Relaxed point defects in SrMg3SiN4 (I41/a)

Each is one defect in a periodic cell, named by the atoms that it adds and removes. Nearby atoms may have rearranged, and its site needn't be the most stable one. Unless it was free, the lattice is the bulk crystal's, which may come from another functional.

One N vacancy (Mg24N31Si8Sr8, net moment 1 μB), relaxed in r2SCAN:
71
Lattice="5.7595 5.7595 -6.7714 5.7595 5.7595 6.7714 5.7595 -5.7595 6.7714" pbc="T T T"
Mg 5.824 4.503 -4.325
Mg 7.622 2.63 -2.581
Mg 3.876 3.109 -2.595
Sr 8.526 5.881 -2.388
N 3.748 1.955 -0.873
N 7.775 3.8 -0.866
Mg 5.52 1.03 -0.807
Si 9.477 3.278 -0.764
Mg 6.012 4.741 -0.807
N 1.079 0.983 -0.695
N 10.439 4.756 -0.698
N 9.518 8.023 -0.679
N 9.528 2.256 0.681
Mg 11.221 1.087 0.845
Mg 11.823 4.661 0.839
Si 9.49 9.054 0.76
Mg 7.391 2.82 0.948
Sr 2.747 -0.141 1.029
Mg 4.159 2.928 0.953
Sr 8.796 5.852 0.989
N 6.255 1.113 1.129
N 5.297 4.695 1.154
N 9.674 8.089 2.247
N 13.297 9.131 2.258
Sr 8.521 0.137 2.372
Mg 11.452 7.02 2.439
N 4.778 -0.821 2.524
Mg 13.307 2.579 2.545
Si 5.337 0.857 2.625
Mg 9.762 3.16 2.551
N 12.135 0.885 2.72
N 3.876 1.844 2.693
N 7.669 3.914 2.7
Si 6.202 4.859 2.657
N 10.907 4.86 2.716
N 6.374 0.873 4.061
N 9.634 1.794 4.093
N 13.408 3.953 4.091
N 5.155 4.904 4.063
Si 11.107 0.831 4.159
Mg 7.561 2.545 4.246
Mg 3.963 3.197 4.238
Si 11.934 4.912 4.157
Mg 5.78 -1.285 4.32
N 10.589 -0.877 4.262
N 12.439 6.618 4.259
Sr 8.806 5.581 4.441
N 3.973 -3.398 4.517
N 7.505 -2.426 4.493
N 12.016 1.101 5.661
N 11.017 4.643 5.658
Sr 8.502 -0.122 5.769
Mg 13.123 2.844 5.836
Mg 9.916 2.891 5.834
Sr 14.518 5.872 5.783
Mg 5.445 1.094 5.918
Mg 6.082 4.67 5.933
Si 7.803 -3.305 6.008
N 7.754 3.49 6.092
N 7.762 -2.262 7.439
N 6.786 0.987 7.471
Si 7.769 2.453 7.531
N 16.248 4.749 7.482
Mg 11.266 1.087 7.633
N 9.435 1.881 7.603
N 13.591 3.901 7.604
Mg 11.752 4.695 7.618
Sr 8.74 -0.12 9.156
Mg 13.262 2.679 9.268
Mg 9.757 3.077 9.301
Mg 11.489 1.299 11.109
